Relaxed structures from a DFT study of perovskite SrHfO3 with 2 Sc for Hf and 1 O vacancy in 8 formula units; lowest arrangement found, stress-free

They can include metastable forms, forms that only their symmetry keeps from distorting, and reference structures, such as a clean host or a free molecule. Many lattices were held, and may come from another functional. Learned potentials proposed many of the starting structures, and made any amorphous part.

A crystal, started in the perovskite structure (6 Hf, 23 O, 2 Sc and 8 Sr atoms), loosely relaxed in PBEsol with the lattice free:
39
Lattice="8.1304 0.0156 -0.0027 0.0156 8.1376 0.0063 -0.0027 0.0063 8.1224" pbc="T T T"
Sr 3.944 4.014 0.027
Sr 8 8.041 0.023
O 0.02 1.743 1.744
O 1.722 4.092 1.738
O 4.098 5.805 1.746
O 5.842 8.138 1.719
Hf 6.093 2.048 1.996
Hf 2.075 2.051 2.011
Hf 2.048 6.121 2.012
Hf 6.148 6.107 2.004
O 2.35 0.016 2.266
O 4.085 2.411 2.29
O 6.456 4.08 2.282
O 0.031 6.432 2.36
Sr 4.175 0.038 3.995
Sr 0.135 0.127 4.046
Sr 4.246 4.219 3.977
O 2.327 5.806 4.042
O 5.762 6.292 4.032
O 6.177 1.705 4.055
O 1.829 2.263 4.067
Sr 0.141 4.195 4.063
O 0.031 6.352 5.748
O 2.446 0.036 5.808
O 6.223 4.046 5.761
Sc 1.898 2.005 6.127
Sc 6.261 1.996 6.099
Hf 2.083 6.127 6.08
Hf 6.108 6.108 6.074
O 1.896 4.065 6.344
O 5.772 8.147 6.318
O 0.015 1.716 6.42
O 4.095 5.857 6.433
O 2.506 1.891 8.09
O 5.804 2.356 8.082
Sr 8.075 3.945 8.094
O 6.529 5.903 8.103
O 1.8 6.456 8.112
Sr 3.998 8.038 8.083

A crystal, started in the perovskite structure (Hf6Sc2Sr8O23), relaxed in PBEsol with the lattice free:
{"group": "Pm", "cell": {"a": 8.129, "b": 8.119, "c": 8.144, "beta": 90.29}, "sites": [["Hf", "2c", 0.2512, 0.2523, 0.7446], ["Hf", "2c", 0.2516, 0.2488, 0.2445], ["Hf", "2c", 0.7513, 0.2529, 0.2452], ["O", "1a", 0.2186, 0, 0.1958], ["O", "1a", 0.2938, 0, 0.7773], ["O", "1a", 0.7132, 0, 0.6947], ["O", "1a", 0.7983, 0, 0.266], ["O", "1b", 0.2029, 0.5, 0.7132], ["O", "1b", 0.2836, 0.5, 0.2872], ["O", "1b", 0.6996, 0.5, 0.219], ["O", "2c", 0.002, 0.2942, 0.2192], ["O", "2c", 0.2247, 0.2064, 0.4945], ["O", "2c", 0.2761, 0.2926, 0.9956], ["O", "2c", 0.501, 0.2044, 0.2705], ["O", "2c", 0.502, 0.3032, 0.7222], ["O", "2c", 0.7244, 0.2325, 0.9916], ["O", "2c", 0.7777, 0.2989, 0.4965], ["O", "2c", 0.9978, 0.2232, 0.7734], ["Sc", "2c", 0.7443, 0.2308, 0.7385], ["Sr", "1a", 0.4778, 0, 0.5], ["Sr", "1a", 0.497, 0, 0.0118], ["Sr", "1a", 0.9851, 0, 0.9972], ["Sr", "1a", 0.9912, 0, 0.5105], ["Sr", "1b", 0.0125, 0.5, 0.4728], ["Sr", "1b", 0.0255, 0.5, 0.9899], ["Sr", "1b", 0.5041, 0.5, 0.9834], ["Sr", "1b", 0.519, 0.5, 0.4867]]}

A crystal, started in the perovskite structure (Hf6Sc2Sr8O23), relaxed in r2SCAN+rVV10 with the lattice free:
{"group": "Pm", "cell": {"a": 8.14, "b": 8.122, "c": 8.158, "beta": 90.15}, "sites": [["Hf", "2c", 0.2515, 0.2486, 0.2441], ["Hf", "2c", 0.2515, 0.2525, 0.7443], ["Hf", "2c", 0.7511, 0.2531, 0.2454], ["O", "1a", 0.2178, 0, 0.1985], ["O", "1a", 0.2909, 0, 0.7763], ["O", "1a", 0.7136, 0, 0.7008], ["O", "1a", 0.7958, 0, 0.2645], ["O", "1b", 0.2066, 0.5, 0.7126], ["O", "1b", 0.2834, 0.5, 0.284], ["O", "1b", 0.7009, 0.5, 0.2215], ["O", "2c", 0.0019, 0.2926, 0.2206], ["O", "2c", 0.2263, 0.2084, 0.4942], ["O", "2c", 0.2749, 0.2898, 0.9953], ["O", "2c", 0.5009, 0.2056, 0.2687], ["O", "2c", 0.5019, 0.3015, 0.723], ["O", "2c", 0.7262, 0.2372, 0.9918], ["O", "2c", 0.7765, 0.2966, 0.4963], ["O", "2c", 0.9981, 0.2267, 0.772], ["Sc", "2c", 0.7447, 0.2321, 0.739], ["Sr", "1a", 0.4808, 0, 0.4998], ["Sr", "1a", 0.498, 0, 0.009], ["Sr", "1a", 0.9872, 0, 0.9959], ["Sr", "1a", 0.9921, 0, 0.508], ["Sr", "1b", 0.0124, 0.5, 0.4744], ["Sr", "1b", 0.0213, 0.5, 0.9898], ["Sr", "1b", 0.5033, 0.5, 0.9862], ["Sr", "1b", 0.5159, 0.5, 0.4871]]}

A crystal, started in the perovskite structure (Hf6Sc2Sr8O23), relaxed in LDA with the lattice free:
{"group": "Pm", "cell": {"a": 8.058, "b": 8.044, "c": 8.073, "beta": 90.31}, "sites": [["Hf", "2c", 0.2513, 0.2522, 0.7445], ["Hf", "2c", 0.2517, 0.2488, 0.2443], ["Hf", "2c", 0.7514, 0.2529, 0.2455], ["O", "1a", 0.2183, 0, 0.1927], ["O", "1a", 0.2953, 0, 0.7783], ["O", "1a", 0.7134, 0, 0.6941], ["O", "1a", 0.8004, 0, 0.2661], ["O", "1b", 0.2018, 0.5, 0.712], ["O", "1b", 0.2844, 0.5, 0.2893], ["O", "1b", 0.6972, 0.5, 0.2193], ["O", "2c", 0.002, 0.2958, 0.2175], ["O", "2c", 0.2229, 0.2046, 0.4945], ["O", "2c", 0.2776, 0.2945, 0.9955], ["O", "2c", 0.5011, 0.2025, 0.2721], ["O", "2c", 0.5022, 0.304, 0.7209], ["O", "2c", 0.7227, 0.2322, 0.9915], ["O", "2c", 0.7793, 0.2995, 0.4969], ["O", "2c", 0.9975, 0.2228, 0.7754], ["Sc", "2c", 0.7443, 0.2314, 0.7387], ["Sr", "1a", 0.4768, 0, 0.5015], ["Sr", "1a", 0.4968, 0, 0.0127], ["Sr", "1a", 0.9834, 0, 0.9976], ["Sr", "1a", 0.9896, 0, 0.5123], ["Sr", "1b", 0.0135, 0.5, 0.4716], ["Sr", "1b", 0.0258, 0.5, 0.9879], ["Sr", "1b", 0.5056, 0.5, 0.9819], ["Sr", "1b", 0.5201, 0.5, 0.4861]]}
